Relaxed point defects in CaB2Ge2O8 (Pnma)

Each is one defect in a periodic cell, named by the atoms that it adds and removes. Nearby atoms may have rearranged, and its site needn't be the most stable one. Unless it was free, the lattice is the bulk crystal's, which may come from another functional.

Ca in place of one O atom (B16Ca9Ge16O63, charge +2), loosely relaxed in r2SCAN:
104
Lattice="-8.0977 -7.9656 0 8.0977 -7.9656 0 0 -7.9656 9.0074" pbc="T T T"
O 1.502 -11.945 0.425
O -6.596 -7.968 0.423
O 1.57 -7.921 0.581
Ca -5.052 -5.974 0.586
O -2.655 -5.975 0.557
O 5.444 -5.975 0.554
O 1.57 -4.027 0.581
B -2.046 -7.288 0.71
B -2.046 -4.662 0.711
B -2 -12.61 0.759
B 6.097 -7.306 0.758
Ca 2.962 -5.974 0.787
O -3.043 -11.618 1.107
O 5.054 -8.298 1.105
O 5.006 -11.649 1.153
O -3.092 -8.267 1.152
O -0.4 -9.947 1.368
O -0.399 -2.003 1.368
Ge 0.337 -16.369 1.667
O -0.96 -15.186 1.725
O -0.96 -12.696 1.727
Ge 0.336 -11.512 1.668
Ge 0.34 -8.394 1.737
O -0.963 -7.231 1.689
O -0.964 -4.719 1.69
Ge 0.34 -3.556 1.737
O 3.022 -15.188 2.739
O 3.021 -12.692 2.74
O -4.949 -12.636 2.806
Ge 4.401 -11.611 2.803
Ge -3.66 -11.445 2.766
Ge 4.438 -8.47 2.765
Ge -3.696 -8.304 2.802
O 3.148 -7.28 2.804
O 3.705 -10.026 3.107
O -4.394 -9.889 3.107
O 0.921 -16.269 3.309
O 0.92 -11.612 3.31
O -7.146 -11.655 3.389
O 0.951 -8.261 3.388
B 1.936 -15.255 3.703
B 1.935 -12.625 3.704
Ca -0.849 -5.975 3.741
B -6.031 -12.614 3.79
B 2.067 -7.302 3.789
Ca -1.054 -13.94 3.922
O 1.318 -13.94 3.868
O 1.48 -5.975 3.895
O -2.418 -16.09 3.956
O 5.586 -12.168 4.001
O -2.418 -11.789 3.957
O -2.511 -7.748 4
O 2.368 -15.909 4.977
O 2.366 -11.972 4.978
O -1.501 -18.161 5.133
Ca 0.953 -17.869 5.102
O -5.608 -11.99 5.059
Ca 0.952 -10.011 5.102
O -1.501 -9.719 5.133
O 2.491 -7.926 5.058
B -2.032 -16.792 5.22
B -2.032 -11.087 5.221
B 6.009 -11.517 5.27
B -2.089 -8.398 5.27
O -0.915 -15.866 5.621
O -0.915 -12.014 5.623
O 7.1 -12.488 5.764
O -0.998 -7.426 5.763
O -3.587 -13.94 6.002
O -3.123 -16.802 6.185
Ge -4.343 -15.533 6.221
Ge 3.408 -15.241 6.192
Ge 3.409 -12.639 6.192
Ge -4.344 -12.347 6.222
O -3.124 -11.077 6.186
O 4.919 -16.232 6.257
O 4.919 -11.648 6.258
O 1.092 -19.068 7.21
O 1.093 -8.811 7.208
Ge -0.101 -20.299 7.305
O 1.007 -16.622 7.338
Ge -0.374 -15.548 7.269
Ca 5.64 -13.941 7.253
Ge -0.374 -12.332 7.271
O 1.006 -11.257 7.339
Ge -0.101 -7.582 7.304
O 0.325 -13.94 7.362
O 0.583 -21.906 7.591
O -4.911 -15.723 7.887
O 3.08 -15.522 7.915
O 3.08 -12.357 7.915
O -4.911 -12.157 7.888
B 2.113 -19.158 8.286
B -5.984 -16.688 8.285
B 2.04 -16.538 8.348
B 2.04 -11.341 8.348
O -1.484 -20.063 8.424
Ca -3.076 -17.907 8.366
Ca 5.02 -17.943 8.37
O -1.618 -15.914 8.446
O 6.613 -15.784 8.423
O -1.617 -11.967 8.447
O -5.432 -17.994 8.545
O 2.666 -17.852 8.545

Ca in place of one O atom (B16Ca9Ge16O63, charge +4), loosely relaxed in r2SCAN:
104
Lattice="-8.0977 -7.9656 0 8.0977 -7.9656 0 0 -7.9656 9.0074" pbc="T T T"
O 5.5 -5.975 0.348
O -6.418 -7.962 0.548
O 1.521 -11.701 0.584
B 6.082 -7.298 0.595
Ca -5.04 -5.96 0.608
O -2.707 -5.916 0.6
Ca 3.196 -5.747 0.59
O 1.714 -3.894 0.55
B -2.083 -12.648 0.685
B -2.109 -7.215 0.71
B -2.028 -4.626 0.674
O -3.195 -11.735 1.12
O 5.06 -11.558 1.087
O -3.147 -8.26 1.143
O 4.984 -8.219 1.088
O -0.42 -9.929 1.506
O -0.325 -1.983 1.467
O -0.964 -15.214 1.601
O -0.941 -4.686 1.643
Ge 0.387 -16.319 1.67
Ge 0.144 -11.615 1.71
Ca 2.069 -9.59 1.716
O -0.985 -7.156 1.689
Ge 0.404 -3.568 1.66
O -1.106 -12.785 1.785
Ge -0.711 -8.596 2.614
O 2.902 -7.527 2.59
O 3.103 -12.605 2.691
Ge 4.513 -11.562 2.748
Ge -3.819 -8.493 2.741
Ge -3.706 -11.56 2.816
Ge 4.538 -8.3 2.787
O -4.902 -12.851 2.884
O -4.601 -10.033 2.991
O 3.864 -9.934 3.036
O 3.256 -15.127 3.145
O 1.025 -11.507 3.249
O 0.998 -16.178 3.325
O -7.139 -11.828 3.32
O 0.849 -8.462 3.445
B 2.048 -12.557 3.702
O -2.204 -8.546 3.692
O 1.393 -13.848 3.841
B -6.028 -12.745 3.806
B 1.996 -7.407 3.789
Ca -0.825 -5.668 3.839
B 1.965 -15.194 3.875
Ca -0.959 -13.958 3.926
O -2.351 -11.702 3.918
O -2.438 -15.78 4.028
O 5.627 -12.01 4.002
O 1.469 -6.106 3.989
Ca 0.931 -18.016 4.94
O -1.458 -17.901 4.877
O 2.609 -8.084 4.932
O -5.659 -12.017 5.042
O 2.519 -11.916 4.964
B -1.961 -16.603 5.242
O 2.191 -15.767 5.245
B 6.095 -11.232 5.195
B -1.987 -11.289 5.296
Ca 1.104 -10.015 5.334
B -1.954 -8.724 5.274
O -1.287 -9.983 5.397
O -0.972 -12.336 5.645
O 7.227 -12.122 5.631
O -1.065 -7.586 5.562
O -0.779 -15.777 5.716
O -3.668 -13.93 5.86
O 4.476 -13.902 5.919
O -3.233 -8.707 5.915
Ge 3.663 -15.423 6.14
O -3.018 -16.649 6.214
Ge -4.35 -15.515 6.18
Ge -4.429 -12.397 6.239
Ge 3.742 -12.315 6.16
O -3.11 -11.245 6.222
O 5.075 -11.187 6.218
Ge -0.365 -7.476 7.204
Ge -0.339 -20.235 7.297
O 0.985 -19.066 7.267
Ge -0.311 -12.409 7.275
O 0.951 -11.201 7.33
O 0.966 -8.609 7.267
Ge -0.368 -15.487 7.408
O 0.335 -21.835 7.572
O 0.463 -13.953 7.605
O -4.988 -15.565 7.814
O 3.091 -15.628 7.837
O 3.122 -12.203 7.801
O -5.079 -12.276 7.885
B 2.217 -16.685 8.033
O 0.877 -16.586 8.067
B 2.013 -19.242 8.243
B -6.033 -16.542 8.244
Ca 5.251 -17.964 8.283
O -5.43 -17.868 8.339
Ca -3.07 -17.888 8.333
B 2.074 -11.225 8.255
O 2.765 -17.902 8.424
O 6.498 -15.951 8.354
O -1.58 -12.008 8.407
O -1.72 -15.802 8.451
O -1.451 -19.794 8.595

Ca in place of one O atom (B16Ca9Ge16O63, charge -2), loosely relaxed in r2SCAN:
104
Lattice="-8.0977 -7.9656 0 8.0977 -7.9656 0 0 -7.9656 9.0074" pbc="T T T"
O 5.536 -6.02 0.431
O -2.671 -5.875 0.441
O -6.482 -7.941 0.497
O 1.616 -4.017 0.521
B -2.024 -12.676 0.722
O 1.558 -11.411 0.668
B 6.06 -7.358 0.722
B -2.155 -7.24 0.683
Ca -4.965 -6.072 0.695
Ca 3.175 -5.825 0.714
B -2.034 -4.577 0.711
O -3.302 -8.152 1.048
O -3.163 -11.798 1.17
O 5.047 -11.521 1.172
O 5.008 -8.249 1.235
Ca 2.824 -9.211 1.312
O -0.257 -1.996 1.313
Ge 0.39 -16.347 1.704
O -0.935 -15.205 1.684
O -0.939 -12.747 1.706
Ge 0.144 -8.421 1.672
O -1.21 -7.227 1.734
O -0.949 -4.718 1.675
Ge 0.384 -3.579 1.708
Ge 0.155 -11.375 1.802
O -0.892 -9.977 1.871
O 2.578 -7.345 2.462
O 3.144 -15.148 2.795
O 3.176 -12.48 2.787
Ge -3.697 -11.536 2.832
Ge -3.693 -8.41 2.764
O -4.965 -12.751 2.939
Ge 4.55 -11.338 2.893
O -4.502 -9.973 2.956
Ge 4.769 -7.965 3.136
O 3.851 -9.74 3.179
O 1.004 -16.169 3.345
O -7.068 -11.558 3.345
O 0.974 -11.539 3.368
O 0.573 -8.166 3.476
B 1.755 -7.28 3.621
O -1.798 -16.751 3.789
B 2.077 -15.188 3.784
B -6.124 -12.636 3.83
B 2.084 -12.51 3.769
Ca -0.894 -13.989 3.851
O 1.464 -13.853 3.856
O 5.926 -11.669 3.921
O -2.419 -8.249 3.948
Ca -1.159 -6.09 3.884
O -2.416 -11.821 3.995
O 1.283 -5.913 3.954
O 2.379 -7.933 4.92
O 2.521 -15.826 5.025
O 4.667 -13.847 4.961
Ca 1.11 -17.866 5.076
O -5.698 -11.982 5.125
O 2.495 -11.934 5.054
Ca 0.974 -9.9 5.135
B -1.798 -16.824 5.196
B 6.188 -11.368 5.34
B -2.058 -11.305 5.333
B -2.102 -8.659 5.336
O -1.445 -9.981 5.419
O -1.177 -18.08 5.624
O -0.952 -15.614 5.641
O 7.12 -12.488 5.692
O -1.025 -12.34 5.7
O -1.057 -7.63 5.719
O -3.095 -16.74 5.971
Ge -4.412 -15.582 6.044
O -3.688 -13.966 5.985
Ge 3.801 -15.044 6.082
Ge 3.752 -12.634 6.135
O 4.858 -16.528 6.248
O 5.023 -11.382 6.202
Ge -4.497 -12.452 6.317
O -3.195 -11.275 6.271
O 0.919 -16.681 7.235
Ge -0.392 -20.383 7.326
O 0.907 -19.218 7.309
Ge -0.416 -15.512 7.305
Ge -0.321 -12.381 7.314
O 1.001 -11.251 7.275
O 0.965 -8.709 7.274
Ge -0.35 -7.559 7.319
O -4.966 -15.699 7.741
O 0.332 -13.971 7.688
O 0.334 -21.928 7.763
O 3.193 -12.187 7.84
B 2.105 -16.687 7.926
O -5.161 -12.376 7.972
O 2.726 -17.96 8.099
Ca -3.131 -18.005 8.214
Ca 5.23 -17.898 8.211
B -6.036 -16.61 8.247
B 1.964 -19.246 8.256
B 2.092 -11.303 8.254
O -1.672 -15.943 8.446
O -1.555 -19.861 8.541
O -5.471 -17.925 8.466
O 6.555 -16.034 8.504
O 2.735 -15.668 8.474
O -1.541 -11.871 8.473

Ca in place of one O atom (B16Ca9Ge16O63, charge -4), loosely relaxed in r2SCAN:
104
Lattice="-8.0977 -7.9656 0 8.0977 -7.9656 0 0 -7.9656 9.0074" pbc="T T T"
O 2.14 -7.602 0.023
O -2.644 -5.747 0.306
O -6.513 -7.945 0.451
B 6.264 -7.143 0.547
B -1.824 -12.537 0.573
O 1.723 -11.763 0.607
B -2.238 -7.088 0.632
O 1.626 -3.961 0.552
Ca -4.989 -6.014 0.746
B -2.086 -4.486 0.721
Ca 3.352 -5.898 0.816
O -3.443 -7.881 0.905
O -3.145 -11.975 1.01
O 4.991 -7.673 0.987
O 4.915 -11.551 1.207
O -0.348 -1.978 1.395
Ca 2.167 -9.237 1.544
Ge -0.476 -8.785 1.604
Ge 0.413 -16.348 1.686
O -0.861 -15.138 1.691
O -0.895 -12.606 1.656
O -1.006 -4.639 1.705
Ge 0.372 -3.551 1.705
O -1.341 -7.141 1.756
Ge 0.386 -11.363 1.961
O -2.073 -9.698 2.085
Ge 4.747 -8.597 2.644
Ge -3.494 -8.523 2.633
Ge -3.485 -11.446 2.675
O 3.129 -7.503 2.719
O -4.488 -10.019 2.838
O -4.954 -7.443 2.769
O 3.187 -12.886 2.916
O -4.805 -12.692 2.871
Ge 4.231 -11.419 2.893
O 0.987 -16.39 3.343
O -7.039 -11.652 3.31
O 0.831 -8.285 3.255
O 3.004 -10.257 3.383
O 0.876 -12.246 3.494
B 1.972 -7.388 3.63
B -5.97 -12.672 3.714
O 1.458 -6.001 3.711
B 2.205 -15.545 3.826
Ca -0.802 -13.905 3.849
Ca -0.967 -6.055 3.775
B 2.102 -12.937 3.917
O -2.435 -15.761 4
O -2.367 -11.921 3.953
O 5.578 -11.865 3.987
O -2.557 -7.945 4.056
O 1.645 -14.275 4.231
O 2.698 -16.347 4.94
Ca 1.143 -10.066 4.915
O -1.415 -17.86 5.04
O 2.365 -7.9 5.002
Ca 1.014 -18.01 5.089
O -5.681 -12.09 5.071
O -1.352 -9.925 5.081
B -2.001 -16.508 5.192
O 2.472 -12.166 5.156
B -1.977 -11.233 5.202
B 6.077 -11.227 5.213
B -2.004 -8.593 5.245
O 7.21 -12.168 5.616
O -0.916 -7.582 5.605
O -0.942 -15.563 5.68
O -0.964 -12.235 5.697
O -3.634 -13.934 5.935
O 4.389 -14.107 6.033
Ge -4.425 -15.497 6.104
O -3.105 -16.653 6.155
Ge -4.377 -12.371 6.213
O -3.1 -11.173 6.153
Ge 3.77 -12.498 6.276
O 5.044 -11.258 6.261
O -2.948 -8.666 6.344
Ge 3.587 -15.722 6.396
O 0.987 -16.61 7.198
O 1.023 -8.723 7.21
Ge -0.251 -7.52 7.221
Ge -0.289 -20.246 7.28
O 1.091 -19.157 7.284
Ge -0.346 -15.471 7.331
Ge -0.356 -12.284 7.335
O 1.028 -11.222 7.302
O 0.435 -21.843 7.511
O 0.277 -13.874 7.695
O -5.006 -15.613 7.766
O 3.156 -12.262 7.917
O -4.92 -12.236 7.886
B 2.196 -16.449 7.993
B -6.028 -16.595 8.213
B 2.129 -19.227 8.307
B 2.091 -11.291 8.294
O -5.418 -17.913 8.44
Ca -3.081 -17.83 8.383
O 2.763 -17.827 8.358
Ca 5.173 -17.824 8.353
O -1.654 -15.858 8.445
O -1.352 -19.548 8.509
O 6.788 -16.048 8.514
O -1.53 -11.705 8.528
O -2.054 -21.78 8.962

Ca in place of one O atom (B16Ca9Ge16O63, charge +1, atomic moments summing to 0.8 μB), loosely relaxed in r2SCAN:
104
Lattice="-8.0977 -7.9656 0 8.0977 -7.9656 0 0 -7.9656 9.0074" pbc="T T T"
O 1.495 -12 0.433
O -6.603 -7.914 0.432
O 5.424 -5.975 0.536
O 1.557 -7.922 0.567
Ca -5.027 -5.973 0.628
O -2.651 -5.975 0.563
O 1.557 -4.025 0.567
B -2.019 -12.611 0.745
B -2.052 -7.296 0.717
B 6.079 -7.304 0.744
Ca 2.932 -5.974 0.702
B -2.052 -4.654 0.718
O -3.051 -11.618 1.11
O 5.047 -8.297 1.11
O 4.988 -11.65 1.154
O -3.109 -8.265 1.154
O -0.378 -9.96 1.362
O -0.378 -1.99 1.361
Ge 0.338 -16.351 1.674
O -0.97 -15.18 1.702
O -0.97 -12.701 1.702
Ge 0.338 -11.53 1.675
Ge 0.338 -8.395 1.732
O -0.978 -7.242 1.712
O -0.978 -4.708 1.713
Ge 0.338 -3.554 1.732
O 3.031 -15.205 2.768
O -4.97 -12.656 2.792
O 3.031 -12.677 2.77
Ge 4.393 -11.572 2.81
Ge -3.663 -11.486 2.77
Ge 4.434 -8.43 2.769
Ge -3.705 -8.344 2.809
O 3.127 -7.26 2.789
O 3.694 -9.984 3.095
O -4.404 -9.931 3.095
O 0.893 -16.23 3.321
O 0.893 -11.651 3.322
O -7.146 -11.647 3.383
O 0.951 -8.268 3.382
B 1.959 -15.273 3.763
B -6.047 -12.618 3.78
B 1.959 -12.609 3.764
B 2.051 -7.297 3.779
Ca -0.909 -5.976 3.776
O -2.416 -16.007 3.943
Ca -0.991 -13.941 3.911
O -2.415 -11.873 3.943
O 1.446 -5.975 3.895
O 1.378 -13.941 3.962
O 5.588 -12.06 4.017
O -2.51 -7.857 4.017
O 2.377 -16 4.986
O -5.612 -11.992 5.049
O 2.375 -11.882 4.988
O 2.487 -7.924 5.048
O -1.421 -18.036 5.075
Ca 0.986 -17.877 5.103
Ca 0.987 -10.003 5.104
O -1.421 -9.845 5.076
B -1.992 -16.685 5.207
B -1.992 -11.196 5.208
B 6.011 -11.35 5.274
B -2.087 -8.566 5.274
O -0.904 -15.735 5.625
O -0.905 -12.146 5.627
O 7.047 -12.418 5.761
O -1.05 -7.498 5.761
O -3.605 -13.94 5.977
Ge 3.559 -15.374 6.147
Ge 3.558 -12.506 6.149
O -3.071 -16.71 6.181
Ge -4.353 -15.519 6.215
Ge -4.353 -12.361 6.216
O 4.944 -11.286 6.239
O -3.072 -11.17 6.181
O -3.153 -8.629 6.24
O 1.083 -19.106 7.221
Ca 5.591 -13.941 7.213
O 1.084 -8.773 7.22
Ge -0.153 -20.298 7.294
O 0.978 -16.66 7.346
Ge -0.357 -15.532 7.292
Ge -0.357 -12.347 7.293
O 0.978 -11.218 7.347
Ge -0.152 -7.582 7.294
O 0.53 -21.905 7.544
O 0.353 -13.94 7.518
O -4.915 -15.699 7.884
O 3.107 -15.639 7.897
O -4.916 -12.179 7.885
O 3.107 -12.24 7.898
B 2.097 -19.198 8.299
Ca -3.11 -17.913 8.331
Ca 4.987 -17.935 8.331
B -6 -16.646 8.298
B 2.041 -16.572 8.338
B 2.041 -11.307 8.339
O -1.529 -20.056 8.413
O 6.57 -15.79 8.412
O -1.609 -15.921 8.462
O -1.609 -11.959 8.463
O -5.468 -17.945 8.584
O 2.629 -17.899 8.583

Ca in place of one O atom (B16Ca9Ge16O63, charge +3, atomic moments summing to 0.8 μB), loosely relaxed in r2SCAN:
104
Lattice="-8.0977 -7.9656 0 8.0977 -7.9656 0 0 -7.9656 9.0074" pbc="T T T"
O 5.517 -5.98 0.354
O -6.505 -7.953 0.517
O 1.64 -11.831 0.559
B 6.092 -7.3 0.63
Ca -5.038 -5.989 0.637
Ca 3.204 -5.747 0.609
O 1.702 -3.905 0.565
B -2.058 -12.638 0.663
O -2.69 -5.972 0.675
B -2.022 -4.682 0.696
B -2.075 -7.282 0.783
O -3.183 -11.731 1.107
O 5.075 -11.599 1.111
O 4.973 -8.222 1.081
O -3.119 -8.319 1.202
O -0.12 -9.905 1.265
O -0.352 -2 1.47
Ge 0.233 -11.607 1.633
O -0.906 -4.74 1.632
Ge 0.349 -16.33 1.689
O -0.998 -15.206 1.674
O -1.055 -12.742 1.735
Ca 2.109 -9.53 1.709
O -0.965 -7.284 1.74
Ge 0.398 -3.573 1.687
Ge -0.748 -8.813 2.626
O 2.932 -7.491 2.585
O 3.127 -12.626 2.756
Ge 4.524 -11.571 2.771
Ge -3.711 -11.539 2.795
Ge -3.831 -8.427 2.807
Ge 4.54 -8.289 2.789
O 3.056 -15.154 2.866
O -4.914 -12.826 2.865
O -4.557 -10.009 3.063
O 3.895 -9.935 3.051
O 1.027 -11.519 3.228
O -7.122 -11.789 3.336
O 0.897 -16.155 3.363
O 0.886 -8.444 3.407
B 2.042 -12.546 3.729
B 1.944 -15.189 3.809
B -6.04 -12.744 3.798
B 1.965 -7.413 3.763
Ca -0.9 -5.834 3.83
Ca -0.965 -13.924 3.917
O 1.393 -13.839 3.919
O -2.382 -11.788 3.912
O -2.488 -8.052 3.943
O 1.444 -6.097 3.949
O -2.445 -15.781 4.027
O 5.678 -12.008 3.992
O -1.433 -17.895 4.913
O 2.602 -8.055 4.935
Ca 0.951 -18.015 4.963
O -5.643 -12.046 5.047
O 2.488 -11.867 4.985
O 2.346 -15.856 5.114
B -1.97 -16.594 5.239
B -1.993 -11.226 5.23
B 6.122 -11.245 5.196
O -1.382 -9.885 5.205
Ca 1.016 -9.997 5.288
B -2.045 -8.59 5.299
O -0.908 -12.207 5.612
O 7.249 -12.144 5.623
O -1.035 -7.547 5.638
O -0.838 -15.711 5.693
O -3.614 -13.946 5.897
O 4.424 -13.881 5.902
O -3.031 -16.663 6.214
Ge -4.356 -15.515 6.188
Ge 3.665 -15.415 6.187
Ge -4.372 -12.397 6.208
Ge 3.719 -12.292 6.167
O -3.09 -11.203 6.18
O 5.084 -11.2 6.208
O -3.161 -8.649 6.227
O 0.993 -8.626 7.237
Ge -0.329 -20.272 7.286
O 1.033 -19.153 7.27
Ge -0.324 -12.396 7.266
Ge -0.334 -7.487 7.259
Ge -0.417 -15.473 7.382
O 0.935 -11.184 7.36
O 0.359 -21.848 7.639
O 0.439 -13.952 7.574
O 0.83 -16.676 7.758
O -4.982 -15.581 7.834
O 3.111 -12.193 7.812
O 2.975 -15.586 7.851
O -4.965 -12.253 7.869
B 2.152 -16.704 7.964
B 2.068 -19.295 8.24
B -6.045 -16.555 8.249
Ca 5.245 -17.976 8.301
Ca -3.077 -17.884 8.346
B 2.06 -11.221 8.281
O -5.44 -17.87 8.388
O 2.732 -17.885 8.417
O 6.582 -15.988 8.447
O -1.622 -12.071 8.395
O -1.48 -19.809 8.541
O -1.718 -15.832 8.476

Ca in place of one O atom (B16Ca9Ge16O63, charge -1, atomic moments summing to 0.7 μB), loosely relaxed in r2SCAN:
104
Lattice="-8.0977 -7.9656 0 8.0977 -7.9656 0 0 -7.9656 9.0074" pbc="T T T"
O 5.521 -6.014 0.441
O -2.657 -5.896 0.429
O -6.514 -7.95 0.525
O 1.63 -3.988 0.51
O 1.565 -11.389 0.642
Ca 3.172 -5.8 0.629
B -2.022 -12.669 0.709
B -2.147 -7.251 0.716
B 6.054 -7.345 0.729
Ca -4.964 -6.08 0.703
B -2.026 -4.595 0.685
O 5.032 -11.544 1.135
O -3.298 -8.158 1.068
O -3.148 -11.776 1.161
O 4.97 -8.231 1.243
Ca 2.763 -9.326 1.258
O -0.301 -2.002 1.396
Ge 0.368 -16.349 1.731
O -0.957 -15.206 1.694
O -0.93 -12.749 1.682
Ge 0.151 -8.394 1.683
O -0.947 -4.726 1.655
Ge 0.386 -3.588 1.699
Ge 0.165 -11.386 1.793
O -0.849 -9.964 1.85
O -1.216 -7.225 1.787
O 2.755 -7.438 2.57
O 3.109 -15.174 2.794
O 3.165 -12.521 2.767
Ge -3.69 -11.54 2.825
Ge -3.712 -8.421 2.779
O -4.938 -12.785 2.908
Ge 4.543 -11.4 2.853
O -4.512 -9.99 2.969
Ge 4.553 -8.048 3.045
O 3.83 -9.801 3.141
O -7.063 -11.623 3.331
O 0.953 -16.162 3.385
O 0.986 -11.551 3.354
O 0.656 -8.21 3.479
B 1.81 -7.339 3.711
B 2.062 -15.198 3.804
B -6.093 -12.671 3.81
B 2.08 -12.526 3.769
O -1.966 -16.427 3.867
Ca -0.888 -14.021 3.865
O 1.462 -13.858 3.886
O 5.935 -11.63 3.874
O -2.429 -8.241 3.95
Ca -1.155 -6.066 3.895
O 1.342 -5.972 3.95
O -2.407 -11.836 3.984
O 2.534 -15.837 5.028
O 4.684 -13.824 4.974
O 2.516 -11.924 5.034
O 2.434 -7.988 4.957
Ca 1.133 -17.9 5.074
O -5.676 -12.001 5.094
Ca 0.965 -9.944 5.153
B -1.859 -16.699 5.278
B -2.045 -11.311 5.32
B 6.196 -11.297 5.289
B -2.105 -8.657 5.329
O -1.447 -9.981 5.408
O -1.192 -17.983 5.493
O 7.154 -12.401 5.641
O -0.987 -15.545 5.729
O -0.999 -12.334 5.688
O -1.056 -7.629 5.712
O -3.699 -13.978 5.923
O -3.103 -16.714 6.089
Ge -4.427 -15.57 6.143
Ge 3.804 -15.036 6.087
Ge 3.784 -12.595 6.117
O 4.863 -16.523 6.249
O 5.047 -11.331 6.17
Ge -4.488 -12.457 6.299
O -3.182 -11.29 6.259
O 0.932 -16.683 7.218
Ge -0.406 -20.377 7.295
O 0.902 -19.22 7.285
Ge -0.304 -12.385 7.305
O 1.013 -11.245 7.263
O 0.949 -8.702 7.291
Ge -0.373 -7.56 7.324
Ge -0.383 -15.501 7.366
O 0.309 -21.923 7.736
O 0.37 -13.957 7.728
O -5.014 -15.635 7.806
O 3.219 -12.154 7.824
B 2.12 -16.701 7.897
O -5.17 -12.398 7.945
O 2.744 -17.979 8.042
B 1.966 -19.261 8.217
Ca 5.24 -17.913 8.17
B 2.102 -11.277 8.241
Ca -3.123 -18.017 8.269
B -6.067 -16.596 8.276
O -1.569 -19.871 8.513
O -5.468 -17.9 8.455
O -1.621 -15.971 8.51
O 6.533 -16.033 8.518
O 2.722 -15.705 8.514
O -1.532 -11.88 8.457

Ca in place of one O atom (B16Ca9Ge16O63, charge -3, atomic moments summing to 0.8 μB), loosely relaxed in r2SCAN:
104
Lattice="-8.0977 -7.9656 0 8.0977 -7.9656 0 0 -7.9656 9.0074" pbc="T T T"
O 2.044 -7.657 0.057
O -2.565 -5.813 0.311
O -6.518 -7.936 0.454
B 6.236 -7.121 0.53
O 1.622 -3.968 0.549
B -1.859 -12.519 0.551
O 1.729 -11.69 0.627
B -2.134 -7.155 0.642
Ca -4.911 -6.064 0.745
B -2.059 -4.525 0.714
Ca 3.288 -5.907 0.792
O -3.353 -7.927 0.949
O -3.164 -11.954 1.016
O 4.954 -7.623 0.976
O 4.912 -11.607 1.186
O -0.351 -1.978 1.388
Ca 2.29 -9.283 1.541
O -0.914 -12.593 1.638
Ge 0.387 -16.333 1.673
O -0.892 -15.128 1.681
O -1.189 -7.181 1.744
O -0.997 -4.647 1.711
Ge 0.371 -3.55 1.704
Ge 0.366 -11.379 1.856
Ge -0.44 -8.848 1.883
O -2.029 -9.722 2.234
Ge 4.778 -8.596 2.619
Ge -3.525 -11.485 2.698
Ge -3.507 -8.532 2.68
O 3.109 -7.518 2.72
O -4.954 -7.431 2.751
O 3.17 -12.856 2.888
O -4.841 -12.724 2.863
Ge 4.259 -11.424 2.876
O -4.488 -10.031 2.877
O 0.982 -16.381 3.323
O -7.062 -11.682 3.318
O 0.836 -8.387 3.264
O 0.878 -12.083 3.449
O 3.086 -10.234 3.409
B 1.996 -7.395 3.648
B -5.999 -12.699 3.721
O 1.429 -6.041 3.72
B 2.17 -15.5 3.789
Ca -0.835 -13.889 3.845
Ca -1.013 -5.977 3.81
B 2.083 -12.883 3.866
O -2.453 -15.75 4
O -2.396 -11.942 3.97
O 5.598 -11.87 3.972
O 1.561 -14.209 4.097
O -2.548 -7.904 4.059
O 2.653 -16.243 4.947
O -1.418 -17.85 5.025
Ca 1.175 -10.097 5.012
O 2.362 -7.918 5.007
Ca 1.031 -17.988 5.072
O 2.445 -12.182 5.143
O -5.695 -12.112 5.074
O -1.37 -9.917 5.082
B -2.002 -16.499 5.188
B -1.985 -11.231 5.208
B 6.074 -11.212 5.203
B -2.011 -8.576 5.251
O 7.2 -12.156 5.62
O -0.916 -7.576 5.609
O -0.947 -15.551 5.676
O -0.95 -12.221 5.684
O -3.642 -13.935 5.947
O 4.401 -14.084 5.999
Ge -4.428 -15.498 6.11
O -3.095 -16.637 6.163
Ge -4.39 -12.376 6.218
O -3.102 -11.183 6.172
O 5.025 -11.237 6.232
Ge 3.763 -12.487 6.259
O -2.974 -8.651 6.33
Ge 3.576 -15.675 6.407
O 0.997 -16.627 7.171
O 1.022 -8.71 7.218
Ge -0.256 -7.509 7.227
Ge -0.304 -20.242 7.279
O 1.078 -19.154 7.29
Ge -0.329 -15.484 7.319
Ge -0.348 -12.302 7.324
O 1.024 -11.222 7.303
O 0.43 -21.832 7.523
O 0.304 -13.888 7.667
O -4.991 -15.627 7.782
O 3.148 -12.261 7.902
O -4.941 -12.245 7.895
B 2.172 -16.465 7.997
B -6.033 -16.595 8.226
B 2.133 -19.207 8.28
Ca -3.09 -17.82 8.342
O 2.783 -17.828 8.327
Ca 5.2 -17.844 8.314
B 2.088 -11.29 8.296
O -5.426 -17.914 8.447
O -1.363 -19.526 8.509
O 6.766 -16.034 8.508
O -1.564 -15.939 8.484
O -1.52 -11.738 8.523
O -2.065 -21.756 8.939
